Relaxed structures from a DFT study of interstitial B at the Σ5 (310)[001] symmetric tilt grain boundary in L12 Al3Sc

They can include metastable forms and reference structures, such as a clean host or a free molecule. Learned potentials proposed many of the starting structures, and made any amorphous part.

A periodic cell (Al132BSc44), relaxed in r2SCAN with the first 24 atoms held:
177
Lattice="8.1732 0 0 4.0866 12.923 0 0 0 29.1493" pbc="T T T"
Al 3.065 8.679 0.652
Al 7.152 8.679 0.652
Al 3.065 2.18 0.864
Al 7.152 2.18 0.864
Al 1.022 0.281 1.239
Al 5.108 0.281 1.239
Al 5.108 6.674 1.205
Al 9.195 6.674 1.205
Al 3.065 4.714 1.862
Al 7.152 4.714 1.862
Sc 7.152 11.267 1.947
Sc 11.238 11.267 1.947
Al 3.065 8.885 27.265
Al 7.152 8.885 27.265
Al 3.065 2.257 27.366
Al 7.152 2.257 27.366
Sc 5.108 10.694 28.375
Sc 9.195 10.694 28.375
Al 7.152 12.734 28.604
Al 11.238 12.734 28.604
Sc 5.108 3.984 28.725
Sc 9.195 3.984 28.725
Al 3.065 6.12 28.768
Al 7.152 6.12 28.768
Al 5.108 9.316 2.427
Al 9.194 9.316 2.428
Al 1.022 2.923 2.5
Al 5.107 2.923 2.5
Sc 3.065 7.366 3.212
Sc 7.151 7.365 3.211
Al 3.066 0.926 3.251
Al 7.152 0.926 3.251
Al 5.107 5.438 3.845
Al 9.194 5.438 3.845
Al 5.107 11.917 3.846
Al 9.194 11.918 3.846
Sc 3.065 3.528 4.531
Sc 7.151 3.528 4.529
Al 7.149 9.96 4.484
Al 11.236 9.96 4.485
Al 1.02 1.576 5.144
Al 5.107 1.577 5.144
Al 5.106 8.028 5.137
Al 9.193 8.028 5.138
Al 3.063 6.097 5.803
Al 7.149 6.096 5.803
Sc 7.149 12.558 5.781
Sc 11.236 12.558 5.782
Al 5.106 10.614 6.428
Al 9.193 10.614 6.428
Al 5.107 4.166 6.456
Al 9.192 4.166 6.456
Al 3.062 2.22 7.097
Al 7.149 2.221 7.096
Sc 3.062 8.675 7.096
Sc 7.148 8.677 7.093
Al 1.018 0.286 7.722
Al 5.105 0.287 7.723
Al 5.105 6.741 7.727
Al 9.192 6.742 7.727
Sc 3.06 4.806 8.4
Sc 7.147 4.804 8.402
Al 7.147 11.265 8.36
Al 11.234 11.265 8.363
Al 1.018 2.867 9.048
Al 5.102 2.867 9.048
Al 5.103 9.318 9.028
Al 9.192 9.318 9.028
Sc 3.06 0.915 9.659
Sc 7.147 0.918 9.659
Al 3.06 7.382 9.725
Al 7.147 7.386 9.709
Al 5.096 5.483 10.331
Al 9.196 5.483 10.331
Al 5.102 11.923 10.294
Al 9.192 11.923 10.294
Sc 7.147 9.981 10.898
Sc 11.234 9.975 10.906
Al 3.06 3.469 10.997
Al 7.147 3.46 10.99
Al 1.02 1.551 11.629
Al 5.101 1.551 11.629
Al 5.108 8.086 11.73
Al 9.185 8.086 11.73
Sc 7.146 6.042 12.282
Al 7.147 12.507 12.296
Al 11.234 12.514 12.302
Sc 3.06 6.062 12.351
Al 5.104 4.075 12.677
Al 9.188 4.075 12.677
Al 5.091 10.682 12.777
Al 9.203 10.682 12.777
Sc 3.06 2.266 13.789
Sc 7.147 2.263 13.769
Al 1.025 0.225 14.004
Al 5.095 0.224 14.004
Al 5.162 6.782 14.109
Al 9.132 6.78 14.107
Sc 7.147 8.946 14.127
Sc 3.059 8.886 14.293
Al 5.133 4.235 15.228
Al 9.168 4.234 15.227
Al 5.135 10.821 15.396
Al 9.158 10.822 15.396
Al 3.062 6.135 15.59
Al 7.148 6.22 15.773
Al 7.149 12.68 15.821
Al 11.236 12.698 15.753
Al 9.043 8.233 16.347
Al 5.246 8.234 16.351
Sc 1.02 1.659 16.523
Sc 5.108 1.659 16.523
B 3.054 7.998 16.856
Al 3.063 3.614 16.991
Al 7.15 3.619 17.038
Al 11.237 10.191 17.048
Al 7.148 10.057 17.095
Sc 5.072 5.585 17.793
Sc 9.229 5.588 17.791
Al 5.119 11.993 17.833
Al 9.183 11.994 17.832
Al 3.064 1.02 18.433
Al 7.151 0.992 18.42
Al 7.15 7.485 18.41
Al 3.067 7.335 18.875
Al 1.02 2.967 19.067
Al 5.111 2.967 19.067
Sc 5.082 9.368 19.102
Sc 9.221 9.366 19.098
Al 3.064 4.822 19.749
Al 7.151 4.898 19.716
Al 7.151 11.328 19.722
Al 11.237 11.348 19.724
Sc 1.023 0.364 20.361
Sc 5.107 0.364 20.361
Al 5.175 6.813 20.438
Al 9.13 6.814 20.438
Al 3.064 2.296 21.029
Al 7.151 2.306 21.012
Al 7.151 8.764 21.042
Al 3.064 8.8 21.11
Sc 5.118 4.245 21.699
Sc 9.185 4.245 21.699
Al 5.111 10.703 21.682
Al 9.193 10.703 21.68
Al 3.064 6.193 22.312
Al 7.152 12.643 22.311
Al 11.238 12.641 22.311
Al 7.151 6.178 22.366
Al 1.019 1.661 22.951
Al 5.11 1.661 22.951
Sc 5.117 8.127 23.015
Sc 9.188 8.127 23.015
Al 3.065 3.618 23.625
Al 7.151 3.609 23.631
Al 7.153 10.068 23.651
Al 11.239 10.068 23.669
Sc 9.196 12.017 24.25
Al 5.104 5.552 24.329
Al 9.199 5.552 24.329
Sc 5.108 12.018 24.25
Al 3.066 1.014 24.878
Al 7.152 1.012 24.88
Al 3.066 7.446 24.945
Al 7.153 7.449 24.954
Sc 1.023 2.955 25.489
Sc 5.107 2.955 25.489
Al 5.11 9.48 25.598
Al 9.193 9.48 25.598
Al 7.151 11.398 26.228
Al 11.238 11.398 26.23
Al 3.065 4.853 26.349
Al 7.152 4.854 26.344
Al 1.022 0.441 26.897
Al 5.108 0.441 26.897
Sc 5.107 6.896 26.947
Sc 9.196 6.896 26.947

A slab (Al132BSc44), relaxed in r2SCAN with the first 24 atoms held:
177
Lattice="8.1732 0 0 4.0866 12.923 0 0 0 42.1" pbc="T T F"
Al 3.065 2.261 19.645
Al 7.152 2.261 19.645
Al 3.065 8.894 19.55
Al 7.152 8.894 19.55
Sc 5.108 10.706 20.662
Sc 9.195 10.706 20.662
Al 7.152 12.741 20.888
Al 11.238 12.741 20.888
Sc 5.108 3.992 20.997
Sc 9.195 3.992 20.997
Al 3.065 6.126 21.046
Al 7.152 6.126 21.046
Al 3.065 8.679 22.084
Al 7.152 8.679 22.084
Al 3.065 2.187 22.296
Al 7.152 2.187 22.296
Al 5.108 6.667 22.637
Al 9.195 6.667 22.637
Al 1.022 0.276 22.675
Al 5.108 0.276 22.675
Al 3.065 4.716 23.289
Al 7.152 4.716 23.289
Sc 7.152 11.261 23.374
Sc 11.238 11.261 23.374
Al 5.08 6.801 6.502
Al 9.229 6.797 6.502
Sc 3.065 9.015 6.63
Sc 7.154 8.981 6.63
Al 1.403 4.293 7.383
Al 4.73 4.296 7.388
B 3.069 2.887 7.523
Al 5.114 10.838 7.535
Al 9.195 10.839 7.537
Al 7.151 12.458 8.029
Al 11.24 12.523 8.029
Al 7.155 6.412 8.149
Al 3.068 6.415 8.198
Sc 1.185 1.709 8.592
Sc 4.951 1.712 8.596
Al 5.114 8.29 8.775
Al 9.19 8.29 8.773
Al 7.154 3.661 8.985
Al 7.154 10.031 9.417
Al 11.242 10.069 9.404
Al 3.066 3.682 9.563
Al 5.105 11.999 10.036
Al 9.202 11.999 10.036
Sc 5.154 5.615 10.095
Sc 9.153 5.615 10.096
Al 7.154 1.049 10.532
Al 3.066 0.987 10.675
Al 3.068 7.527 10.764
Al 7.153 7.541 10.77
Al 0.993 2.974 11.295
Al 5.141 2.975 11.296
Sc 5.106 9.433 11.469
Sc 9.201 9.433 11.469
Al 3.067 4.936 12.034
Al 7.154 4.904 12.005
Al 7.153 11.382 12.006
Al 11.242 11.388 11.967
Sc 1.01 0.385 12.603
Sc 5.124 0.383 12.602
Al 5.116 6.847 12.699
Al 9.192 6.847 12.699
Al 3.067 2.333 13.244
Al 7.153 2.326 13.269
Al 3.066 8.795 13.365
Al 7.153 8.79 13.365
Sc 5.114 4.26 13.963
Sc 9.192 4.26 13.962
Al 5.108 10.744 13.973
Al 9.201 10.744 13.973
Al 3.068 6.205 14.624
Al 7.153 6.204 14.613
Al 7.153 12.677 14.575
Al 11.241 12.671 14.571
Al 1.025 1.683 15.21
Al 5.107 1.684 15.21
Sc 9.197 8.149 15.291
Sc 5.109 8.15 15.292
Al 3.066 3.626 15.89
Al 7.153 3.631 15.899
Al 7.153 10.093 15.931
Al 11.239 10.091 15.931
Sc 5.109 12.043 16.531
Sc 9.197 12.044 16.531
Al 5.111 5.566 16.603
Al 9.195 5.566 16.604
Al 7.152 1.035 17.148
Al 3.065 1.032 17.15
Al 3.065 7.463 17.229
Al 7.152 7.463 17.226
Sc 1.023 2.967 17.763
Sc 5.108 2.967 17.763
Al 5.108 9.496 17.878
Al 9.197 9.496 17.878
Al 7.153 11.414 18.508
Al 11.239 11.413 18.508
Al 3.066 4.865 18.62
Al 7.152 4.864 18.622
Al 1.022 0.454 19.177
Al 5.109 0.454 19.176
Sc 5.109 6.908 19.224
Sc 9.195 6.908 19.224
Al 1.021 2.923 23.929
Al 5.107 2.923 23.929
Al 5.109 9.308 23.863
Al 9.196 9.308 23.863
Sc 3.065 7.354 24.644
Sc 7.152 7.354 24.644
Al 3.064 0.916 24.686
Al 7.151 0.916 24.686
Al 5.108 5.43 25.288
Al 9.195 5.43 25.288
Al 5.109 11.904 25.281
Al 9.196 11.904 25.281
Al 7.152 9.946 25.919
Al 11.239 9.946 25.919
Sc 3.063 3.516 25.958
Sc 7.15 3.516 25.958
Al 1.021 1.565 26.587
Al 5.107 1.565 26.587
Al 5.109 8.013 26.576
Al 9.195 8.013 26.576
Al 3.064 6.08 27.248
Al 7.15 6.08 27.248
Sc 7.152 12.542 27.222
Sc 11.239 12.542 27.222
Al 5.107 4.147 27.904
Al 9.194 4.147 27.904
Al 5.108 10.598 27.869
Al 9.195 10.598 27.869
Al 3.064 2.209 28.545
Al 7.151 2.209 28.545
Sc 3.065 8.656 28.533
Sc 7.152 8.656 28.533
Al 1.022 0.278 29.17
Al 5.109 0.278 29.17
Al 5.108 6.728 29.181
Al 9.195 6.728 29.181
Al 7.152 11.251 29.813
Al 11.239 11.251 29.813
Sc 3.065 4.792 29.867
Sc 7.151 4.792 29.867
Al 1.022 2.851 30.499
Al 5.109 2.851 30.499
Al 5.108 9.303 30.47
Al 9.195 9.303 30.47
Sc 3.065 0.909 31.115
Sc 7.152 0.909 31.115
Al 3.065 7.378 31.182
Al 7.151 7.378 31.182
Al 5.109 11.908 31.744
Al 9.196 11.908 31.744
Al 5.109 5.424 31.835
Al 9.195 5.424 31.834
Sc 7.153 9.975 32.37
Sc 11.239 9.975 32.37
Al 3.064 3.473 32.479
Al 7.151 3.473 32.479
Al 1.022 1.522 33.118
Al 5.109 1.522 33.118
Al 5.107 8.036 33.09
Al 9.194 8.036 33.091
Sc 3.065 6.077 33.78
Sc 7.151 6.077 33.78
Al 7.152 12.478 33.858
Al 11.239 12.478 33.858
Al 5.108 4.104 34.297
Al 9.195 4.104 34.297
Al 5.111 10.727 34.256
Al 9.197 10.727 34.256
Sc 3.065 2.19 35.086
Sc 7.151 2.19 35.086
Al 1.02 0.215 35.594
Al 5.107 0.215 35.594

A slab (Al132BSc44), relaxed in r2SCAN with the first 24 atoms held:
177
Lattice="8.1732 0 0 4.0866 12.923 0 0 0 42.1" pbc="T T F"
Al 3.065 2.261 19.645
Al 7.152 2.261 19.645
Al 3.065 8.894 19.55
Al 7.152 8.894 19.55
Sc 5.108 10.706 20.662
Sc 9.195 10.706 20.662
Al 7.152 12.741 20.888
Al 11.238 12.741 20.888
Sc 5.108 3.992 20.997
Sc 9.195 3.992 20.997
Al 3.065 6.126 21.046
Al 7.152 6.126 21.046
Al 3.065 8.679 22.084
Al 7.152 8.679 22.084
Al 3.065 2.187 22.296
Al 7.152 2.187 22.296
Al 5.108 6.667 22.637
Al 9.195 6.667 22.637
Al 1.022 0.276 22.675
Al 5.108 0.276 22.675
Al 3.065 4.716 23.289
Al 7.152 4.716 23.289
Sc 7.152 11.261 23.374
Sc 11.238 11.261 23.374
Al 5.105 6.639 6.514
Al 9.194 6.762 6.478
B 9.194 8.873 6.552
Sc 3.299 8.959 6.595
Sc 6.914 8.955 6.595
Al 5.103 4.253 7.508
Al 9.191 4.339 7.455
Al 9.196 10.748 7.463
Al 5.111 10.964 7.573
Al 7.207 12.479 8.06
Al 11.184 12.478 8.06
Al 3.077 6.275 8.204
Al 7.14 6.274 8.202
Sc 1.026 1.616 8.588
Sc 5.111 1.641 8.637
Al 9.193 8.265 8.725
Al 5.105 8.247 8.81
Al 3.053 3.636 9.282
Al 7.16 3.636 9.281
Al 7.125 10.051 9.424
Al 11.267 10.053 9.425
Al 9.197 11.959 10.035
Sc 9.194 5.63 10.141
Al 5.109 11.976 10.074
Sc 5.109 5.593 10.164
Al 3.07 1.014 10.608
Al 7.148 1.013 10.608
Al 3.08 7.525 10.738
Al 7.139 7.525 10.738
Al 1.024 2.969 11.273
Al 5.11 2.959 11.299
Sc 9.197 9.414 11.435
Sc 5.11 9.416 11.492
Al 3.062 4.885 12.015
Al 7.156 4.884 12.014
Al 7.157 11.369 11.997
Al 11.235 11.369 11.997
Sc 1.023 0.385 12.587
Sc 5.11 0.381 12.605
Al 5.11 6.839 12.714
Al 9.196 6.846 12.698
Al 3.064 2.325 13.254
Al 7.154 2.325 13.255
Al 3.062 8.789 13.363
Al 7.154 8.789 13.364
Sc 5.109 4.253 13.966
Sc 9.196 4.259 13.965
Al 5.11 10.738 13.981
Al 9.197 10.735 13.97
Al 3.067 6.196 14.625
Al 7.152 6.197 14.626
Al 7.153 12.668 14.57
Al 11.239 12.668 14.571
Al 1.022 1.682 15.206
Al 5.109 1.679 15.21
Sc 5.109 8.143 15.294
Sc 9.196 8.143 15.288
Al 3.065 3.628 15.899
Al 7.152 3.629 15.898
Al 7.154 10.088 15.929
Al 11.238 10.088 15.929
Sc 5.109 12.042 16.53
Sc 9.196 12.041 16.531
Al 5.109 5.565 16.611
Al 9.196 5.566 16.607
Al 3.065 1.032 17.15
Al 7.151 1.032 17.15
Al 3.066 7.459 17.229
Al 7.151 7.459 17.229
Sc 1.022 2.965 17.762
Sc 5.109 2.964 17.763
Al 5.109 9.493 17.877
Al 9.196 9.493 17.876
Al 7.153 11.413 18.507
Al 11.239 11.413 18.507
Al 3.066 4.864 18.621
Al 7.152 4.864 18.621
Al 1.022 0.453 19.177
Al 5.108 0.453 19.177
Sc 5.109 6.911 19.23
Sc 9.195 6.908 19.227
Al 1.021 2.923 23.93
Al 5.107 2.923 23.929
Al 5.109 9.308 23.864
Al 9.196 9.307 23.864
Sc 3.065 7.353 24.645
Sc 7.152 7.353 24.644
Al 3.064 0.915 24.686
Al 7.151 0.915 24.686
Al 5.108 5.429 25.287
Al 9.194 5.429 25.287
Al 5.109 11.903 25.281
Al 9.196 11.903 25.281
Al 7.152 9.945 25.919
Al 11.239 9.945 25.919
Sc 3.063 3.515 25.959
Sc 7.15 3.515 25.958
Al 1.02 1.564 26.587
Al 5.107 1.563 26.587
Al 5.108 8.011 26.576
Al 9.195 8.011 26.576
Al 3.063 6.078 27.248
Al 7.15 6.078 27.248
Sc 7.152 12.54 27.222
Sc 11.238 12.54 27.221
Al 5.107 4.145 27.904
Al 9.193 4.145 27.904
Al 5.108 10.596 27.869
Al 9.194 10.596 27.869
Al 3.064 2.206 28.545
Al 7.15 2.206 28.545
Sc 3.065 8.653 28.533
Sc 7.151 8.653 28.533
Al 1.022 0.275 29.17
Al 5.108 0.275 29.17
Al 5.107 6.725 29.181
Al 9.194 6.725 29.181
Al 7.152 11.248 29.813
Al 11.238 11.248 29.813
Sc 3.064 4.789 29.867
Sc 7.151 4.789 29.867
Al 1.022 2.848 30.499
Al 5.108 2.848 30.499
Al 5.108 9.299 30.47
Al 9.194 9.299 30.47
Sc 3.065 0.905 31.115
Sc 7.151 0.905 31.115
Al 3.064 7.374 31.182
Al 7.151 7.374 31.182
Al 5.108 11.905 31.744
Al 9.195 11.905 31.744
Al 5.108 5.42 31.834
Al 9.195 5.42 31.834
Sc 7.152 9.971 32.37
Sc 11.239 9.971 32.37
Al 3.064 3.469 32.479
Al 7.15 3.469 32.479
Al 1.022 1.518 33.118
Al 5.108 1.518 33.117
Al 5.107 8.032 33.09
Al 9.193 8.032 33.09
Sc 3.064 6.073 33.779
Sc 7.151 6.073 33.779
Al 7.151 12.474 33.857
Al 11.238 12.474 33.857
Al 5.108 4.1 34.297
Al 9.194 4.1 34.297
Al 5.11 10.722 34.256
Al 9.197 10.722 34.256
Sc 3.064 2.185 35.085
Sc 7.151 2.185 35.085
Al 1.019 0.21 35.593
Al 5.106 0.21 35.593

A slab (Al132BSc44), relaxed in r2SCAN with the first 24 atoms held:
177
Lattice="8.1732 0 0 4.0866 12.923 0 0 0 42.1" pbc="T T F"
Al 3.065 2.261 19.645
Al 7.152 2.261 19.645
Al 3.065 8.894 19.55
Al 7.152 8.894 19.55
Sc 5.108 10.706 20.662
Sc 9.195 10.706 20.662
Al 7.152 12.741 20.888
Al 11.238 12.741 20.888
Sc 5.108 3.992 20.997
Sc 9.195 3.992 20.997
Al 3.065 6.126 21.046
Al 7.152 6.126 21.046
Al 3.065 8.679 22.084
Al 7.152 8.679 22.084
Al 3.065 2.187 22.296
Al 7.152 2.187 22.296
Al 5.108 6.667 22.637
Al 9.195 6.667 22.637
Al 1.022 0.276 22.675
Al 5.108 0.276 22.675
Al 3.065 4.716 23.289
Al 7.152 4.716 23.289
Sc 7.152 11.261 23.374
Sc 11.238 11.261 23.374
Al 5.108 6.75 6.494
Al 9.195 6.75 6.494
Sc 3.064 8.953 6.646
Sc 7.151 8.953 6.646
Al 5.104 4.301 7.475
Al 9.191 4.301 7.476
Al 5.11 10.808 7.56
Al 9.196 10.806 7.561
Al 7.153 12.478 8.047
Al 11.238 12.478 8.047
Al 3.066 6.317 8.168
Al 7.152 6.317 8.168
Sc 1.024 1.638 8.606
Sc 5.111 1.639 8.607
Al 5.105 8.257 8.774
Al 9.191 8.257 8.774
Al 3.063 3.64 9.277
Al 7.15 3.64 9.277
Al 7.152 10.037 9.412
Al 11.239 10.037 9.412
Al 5.109 11.981 10.046
Al 9.195 11.981 10.046
Sc 5.108 5.612 10.134
Sc 9.195 5.612 10.134
Al 3.065 1.012 10.6
Al 7.152 1.012 10.6
Al 3.066 7.519 10.752
Al 7.153 7.519 10.752
Al 1.024 2.969 11.284
Al 5.11 2.969 11.285
Sc 5.109 9.42 11.467
Sc 9.196 9.42 11.467
Al 3.066 4.885 12.008
Al 7.152 4.885 12.008
Al 7.152 11.374 11.991
Al 11.239 11.374 11.991
Sc 1.023 0.382 12.596
Sc 5.109 0.382 12.595
Al 5.109 6.838 12.707
Al 9.196 6.838 12.707
Al 3.066 2.325 13.254
Al 7.152 2.325 13.254
Al 3.064 8.787 13.363
Al 7.151 8.787 13.363
Sc 5.109 4.253 13.965
Sc 9.196 4.253 13.964
Al 5.11 10.739 13.974
Al 9.196 10.739 13.974
Al 3.066 6.196 14.622
Al 7.153 6.196 14.622
Al 7.153 12.67 14.57
Al 11.239 12.67 14.57
Al 1.022 1.68 15.208
Al 5.109 1.68 15.208
Sc 5.109 8.145 15.291
Sc 9.196 8.145 15.291
Al 3.066 3.628 15.897
Al 7.152 3.628 15.897
Al 7.152 10.089 15.928
Al 11.239 10.089 15.928
Sc 5.109 12.041 16.53
Sc 9.196 12.041 16.53
Al 5.109 5.564 16.607
Al 9.195 5.564 16.607
Al 3.065 1.031 17.149
Al 7.152 1.031 17.149
Al 3.065 7.459 17.227
Al 7.152 7.459 17.227
Sc 1.022 2.965 17.763
Sc 5.109 2.965 17.763
Al 5.109 9.494 17.878
Al 9.195 9.494 17.878
Al 7.152 11.413 18.507
Al 11.24 11.413 18.507
Al 3.066 4.864 18.62
Al 7.152 4.864 18.62
Al 1.022 0.453 19.176
Al 5.109 0.453 19.176
Sc 5.109 6.908 19.226
Sc 9.195 6.908 19.226
Al 1.021 2.921 23.929
Al 5.107 2.922 23.927
Al 5.109 9.308 23.862
Al 9.196 9.309 23.864
Sc 3.065 7.355 24.644
Sc 7.152 7.355 24.644
Al 3.065 0.915 24.686
Al 7.15 0.915 24.686
Al 5.108 5.429 25.284
Al 9.195 5.428 25.282
Al 5.109 11.905 25.283
Al 9.196 11.906 25.281
Al 7.152 9.949 25.917
Al 11.239 9.949 25.917
Sc 3.064 3.515 25.956
Sc 7.15 3.515 25.956
Al 1.021 1.568 26.587
Al 5.107 1.563 26.588
Al 5.109 8.015 26.569
Al 9.195 8.014 26.573
Al 3.063 6.08 27.246
Al 7.152 6.079 27.245
Sc 7.151 12.543 27.227
Sc 11.241 12.543 27.227
Al 5.108 4.143 27.9
Al 9.194 4.141 27.899
Al 5.108 10.6 27.87
Al 9.195 10.599 27.863
Al 3.063 2.208 28.543
Al 7.153 2.208 28.543
Sc 3.069 8.66 28.526
Sc 7.148 8.659 28.526
Al 1.022 0.282 29.185
Al 5.109 0.277 29.173
Al 5.108 6.723 29.168
Al 9.195 6.725 29.181
Al 7.154 11.25 29.816
Al 11.238 11.251 29.816
Sc 3.059 4.785 29.861
Sc 7.158 4.786 29.861
Al 5.11 2.849 30.497
Al 1.023 2.851 30.502
Al 5.109 9.29 30.462
Al 9.195 9.296 30.453
Sc 3.064 0.909 31.117
Sc 7.154 0.909 31.117
Al 3.07 7.366 31.158
Al 7.148 7.367 31.157
Al 5.109 5.439 31.805
Al 9.196 5.392 31.83
Al 5.109 11.918 31.789
Al 9.196 11.88 31.75
Sc 7.144 9.942 32.35
Sc 11.249 9.941 32.349
Al 3.061 3.477 32.476
Al 7.155 3.477 32.475
Al 9.194 8.019 33.032
Al 5.11 1.477 33.056
Al 5.107 8.016 33.087
Al 1.023 1.554 33.159
Sc 3.046 6.085 33.759
Sc 7.17 6.085 33.757
Al 7.205 12.41 33.822
Al 11.187 12.412 33.82
Al 5.108 4.181 34.222
Al 9.199 10.613 34.271
Al 5.109 10.692 34.25
Al 9.197 4.111 34.492
Sc 3.298 2.162 35.114
Sc 6.918 2.164 35.115
B 1.021 2.174 35.291
Al 1.019 0.142 35.516
Al 5.109 0.002 35.626

A slab (Al132BSc44), relaxed in r2SCAN with the first 24 atoms held:
177
Lattice="8.1732 0 0 4.0866 12.923 0 0 0 42.1" pbc="T T F"
Al 3.065 2.261 19.645
Al 7.152 2.261 19.645
Al 3.065 8.894 19.55
Al 7.152 8.894 19.55
Sc 5.108 10.706 20.662
Sc 9.195 10.706 20.662
Al 7.152 12.741 20.888
Al 11.238 12.741 20.888
Sc 5.108 3.992 20.997
Sc 9.195 3.992 20.997
Al 3.065 6.126 21.046
Al 7.152 6.126 21.046
Al 3.065 8.679 22.084
Al 7.152 8.679 22.084
Al 3.065 2.187 22.296
Al 7.152 2.187 22.296
Al 5.108 6.667 22.637
Al 9.195 6.667 22.637
Al 1.022 0.276 22.675
Al 5.108 0.276 22.675
Al 3.065 4.716 23.289
Al 7.152 4.716 23.289
Sc 7.152 11.261 23.374
Sc 11.238 11.261 23.374
Al 5.108 6.751 6.495
Al 9.195 6.751 6.494
Sc 3.065 8.954 6.646
Sc 7.151 8.954 6.646
Al 5.105 4.302 7.476
Al 9.191 4.302 7.476
Al 5.11 10.808 7.561
Al 9.197 10.808 7.561
Al 7.153 12.479 8.048
Al 11.239 12.479 8.048
Al 3.066 6.318 8.169
Al 7.153 6.318 8.169
Sc 1.024 1.64 8.607
Sc 5.111 1.64 8.607
Al 5.105 8.258 8.774
Al 9.192 8.258 8.774
Al 3.063 3.641 9.278
Al 7.15 3.641 9.278
Al 7.153 10.038 9.412
Al 11.24 10.038 9.412
Al 5.109 11.982 10.047
Al 9.196 11.982 10.047
Sc 5.109 5.613 10.135
Sc 9.195 5.613 10.135
Al 3.066 1.014 10.6
Al 7.152 1.013 10.6
Al 3.067 7.521 10.753
Al 7.153 7.521 10.753
Al 1.024 2.97 11.285
Al 5.111 2.97 11.285
Sc 5.11 9.421 11.467
Sc 9.196 9.421 11.467
Al 3.066 4.886 12.009
Al 7.153 4.886 12.009
Al 7.153 11.375 11.992
Al 11.24 11.376 11.992
Sc 1.023 0.384 12.596
Sc 5.11 0.384 12.596
Al 5.11 6.839 12.708
Al 9.197 6.839 12.708
Al 3.066 2.325 13.254
Al 7.153 2.326 13.254
Al 3.065 8.788 13.364
Al 7.152 8.788 13.364
Sc 5.11 4.254 13.965
Sc 9.196 4.254 13.965
Al 5.11 10.74 13.974
Al 9.197 10.74 13.974
Al 3.067 6.197 14.622
Al 7.153 6.197 14.622
Al 7.153 12.671 14.571
Al 11.24 12.671 14.571
Al 1.023 1.681 15.209
Al 5.109 1.681 15.209
Sc 5.109 8.146 15.291
Sc 9.196 8.146 15.291
Al 3.066 3.628 15.897
Al 7.153 3.628 15.897
Al 7.153 10.09 15.929
Al 11.239 10.09 15.929
Sc 5.109 12.042 16.53
Sc 9.196 12.042 16.53
Al 5.109 5.565 16.608
Al 9.195 5.565 16.608
Al 3.065 1.032 17.149
Al 7.152 1.032 17.148
Al 3.065 7.459 17.228
Al 7.152 7.46 17.228
Sc 1.022 2.965 17.763
Sc 5.109 2.965 17.763
Al 5.109 9.495 17.878
Al 9.195 9.495 17.878
Al 7.153 11.414 18.508
Al 11.239 11.414 18.508
Al 3.066 4.865 18.621
Al 7.152 4.865 18.62
Al 1.022 0.453 19.177
Al 5.109 0.453 19.177
Sc 5.108 6.909 19.227
Sc 9.196 6.909 19.227
Al 1.021 2.927 23.929
Al 5.107 2.927 23.928
Al 5.108 9.306 23.868
Al 9.196 9.305 23.866
Sc 7.152 7.354 24.647
Al 3.065 0.919 24.682
Al 7.151 0.919 24.682
Sc 3.065 7.352 24.654
Al 5.11 5.432 25.291
Al 9.192 5.432 25.291
Al 5.11 11.904 25.277
Al 9.194 11.904 25.278
Al 7.152 9.944 25.922
Al 11.239 9.943 25.924
Sc 3.064 3.523 25.958
Sc 7.15 3.521 25.957
Al 1.021 1.569 26.577
Al 5.107 1.569 26.577
Al 5.107 8.009 26.588
Al 9.196 8.009 26.587
Sc 7.152 12.545 27.21
Sc 11.239 12.544 27.206
Al 3.064 6.082 27.27
Al 7.15 6.077 27.25
Al 5.107 4.149 27.907
Al 9.195 4.148 27.907
Al 5.11 10.595 27.867
Al 9.193 10.594 27.867
Al 3.064 2.209 28.532
Al 7.151 2.206 28.537
Sc 7.152 8.641 28.539
Sc 3.065 8.654 28.566
Al 1.022 0.274 29.153
Al 5.109 0.275 29.153
Al 5.107 6.726 29.225
Al 9.195 6.726 29.226
Al 7.151 11.247 29.802
Al 11.239 11.267 29.767
Sc 3.064 4.779 29.874
Sc 7.152 4.783 29.865
Al 1.017 2.835 30.49
Al 5.114 2.835 30.489
Al 5.13 9.306 30.463
Al 9.173 9.306 30.463
Sc 3.065 0.909 31.081
Sc 7.152 0.879 31.098
Al 3.064 7.358 31.247
Al 7.152 7.359 31.192
Al 5.138 11.922 31.725
Al 9.166 11.922 31.725
Al 5.117 5.375 31.845
Al 9.188 5.375 31.845
Sc 11.237 10.069 32.303
Sc 7.152 9.959 32.404
Al 3.063 3.423 32.454
Al 7.151 3.426 32.46
Al 1.017 1.489 33.105
Al 5.113 1.489 33.106
B 3.063 8.03 33.342
Al 5.12 8.089 33.274
Al 9.18 8.092 33.278
Sc 7.151 6.028 33.781
Al 7.151 12.514 33.816
Sc 3.066 5.882 33.913
Al 11.238 12.478 33.874
Al 5.147 10.756 34.248
Al 9.159 10.755 34.248
Al 5.162 4.014 34.287
Al 9.139 4.015 34.285
Sc 7.151 2.148 35.099
Sc 3.064 2.202 35.072
Al 1.036 0.213 35.595
Al 5.091 0.214 35.595
